Relaxed structures: Mg4Ga2N

One point defect at a time was put into Mg4Ga2N: Mg vacancy (9-fold site); N interstitial. The perfect cell has 28 atoms. Its lattice was held, and the atoms relaxed.

A neutral Mg vacancy (9-fold site) in Mg4Ga2N (I41/amd), 28-atom cell, relaxed in r2SCAN:
27
Lattice="4.2263 4.2263 0 4.2263 -4.2263 0 -2.1131 -2.1131 -12.6343" pbc="T T T"
N 0 0 -12.53
Mg 4.226 0 -10.644
Mg 0 0 -10.514
Ga 2.113 -2.113 -10.302
Ga 2.113 2.113 -10.267
Ga 2.109 -4.243 -8.601
Ga 2.117 0.017 -8.601
Mg 0.064 -2.14 -8.358
Mg 4.163 -2.086 -8.358
N 4.226 -2.114 -6.251
Mg 0 0 -6.287
Mg 4.226 0 -6.261
Mg 2.113 2.113 -6.326
N 4.227 2.114 -6.251
Mg 2.113 -2.113 -6.041
Mg 4.425 -2.117 -4.122
Mg 4.028 2.117 -4.122
Ga 2.115 0.04 -3.925
Ga 6.338 -0.04 -3.925
Ga 0 0 -2.344
Ga 4.226 0 -2.344
Mg 2.113 -2.113 -2.192
Mg 4.298 -2.131 -0.278
Mg 4.154 2.131 -0.278
N 2.113 -2.113 -0.094
Mg 2.132 0.049 -0.142
Mg 6.32 -0.049 -0.142

A neutral Mg vacancy (9-fold site) in Mg4Ga2N (I41/amd), 28-atom cell, relaxed in PBEsol:
27
Lattice="4.2308 4.2308 0 4.2308 -4.2308 0 -2.1154 -2.1154 -12.6172" pbc="T T T"
N 0 0 -12.517
Mg 4.231 0 -10.625
Mg 0 0 -10.493
Ga 2.115 -2.115 -10.317
Ga 2.115 2.115 -10.278
Ga 2.112 -4.248 -8.577
Ga 2.119 0.017 -8.577
Mg 0.069 -2.143 -8.354
Mg 4.162 -2.088 -8.354
Mg 0 0 -6.267
Mg 2.115 2.115 -6.328
N 4.232 -2.116 -6.24
Mg 4.231 0 -6.242
N 4.23 2.116 -6.24
Mg 2.115 -2.115 -6.031
Mg 4.44 -2.12 -4.104
Mg 4.021 2.12 -4.104
Ga 2.117 0.037 -3.93
Ga 6.345 -0.037 -3.93
Ga 0 0 -2.328
Ga 4.231 0 -2.329
Mg 2.115 -2.115 -2.199
Mg 4.298 -2.127 -0.26
Mg 4.163 2.127 -0.26
Mg 6.335 -0.05 -0.159
Mg 2.127 0.05 -0.159
N 2.115 -2.115 -0.097

A neutral N interstitial in Mg4Ga2N (I41/amd), 28-atom cell, relaxed in r2SCAN:
29
Lattice="4.2263 4.2263 0 4.2263 -4.2263 0 -2.1131 -2.1131 -12.6343" pbc="T T T"
N 0.02 -4.208 -12.621
N 4.23 -4.222 -12.621
Mg 0.012 -2.102 -12.617
Mg 4.238 -2.102 -12.563
Mg 4.124 -4.232 -10.548
Mg 4.352 0.028 -10.548
Ga 2.126 -2.104 -10.353
Ga 6.35 -2.1 -10.353
Ga 2.125 0.011 -8.907
Ga 2.125 -4.215 -8.548
Mg 0.012 -2.102 -8.407
Mg 4.238 -2.102 -8.413
N 2.125 0.011 -7.012
Mg 0.101 0.012 -6.384
Mg 4.149 0.011 -6.384
N 0.012 -2.102 -6.294
N 4.238 -2.102 -6.294
Mg 2.125 -1.954 -6.263
Mg 2.124 1.976 -6.263
Mg 4.238 -2.102 -4.203
Mg 4.238 2.124 -4.211
Ga 6.351 0.011 -4.01
Ga 2.125 0.011 -3.803
Ga 4.213 -4.222 -2.237
Ga 4.263 0.018 -2.237
Mg 2.1 -2.15 -2.076
Mg 6.376 -2.054 -2.076
Mg 4.238 -2.102 -0.101
Mg 4.238 2.124 -0.002

A neutral N interstitial in Mg4Ga2N (I41/amd), 28-atom cell, relaxed in PBEsol:
29
Lattice="4.2308 4.2308 0 4.2308 -4.2308 0 -2.1154 -2.1154 -12.6172" pbc="T T T"
N 0.02 -4.213 -12.606
N 4.234 -4.226 -12.606
Mg 0.012 -2.104 -12.613
Mg 2.127 0.011 -12.609
Mg 4.243 -2.104 -12.55
Mg 4.133 -4.239 -10.525
Mg 4.352 0.03 -10.525
Ga 2.128 -2.108 -10.349
Ga 6.357 -2.1 -10.349
Ga 2.127 0.011 -8.884
Ga 2.127 -4.22 -8.526
Mg 0.012 -2.104 -8.399
Mg 4.243 -2.104 -8.406
N 2.127 0.011 -6.984
Mg 0.103 0.012 -6.359
Mg 4.151 0.01 -6.359
N 0.012 -2.104 -6.284
N 4.243 -2.104 -6.284
Mg 2.128 -1.969 -6.266
Mg 2.127 1.991 -6.266
Mg 4.243 -2.104 -4.19
Mg 4.243 2.127 -4.199
Ga 6.358 0.011 -4.021
Ga 2.127 0.011 -3.819
Ga 4.219 -4.227 -2.231
Ga 4.266 0.018 -2.231
Mg 2.101 -2.154 -2.083
Mg 6.384 -2.055 -2.083
Mg 4.243 -2.104 -0.097
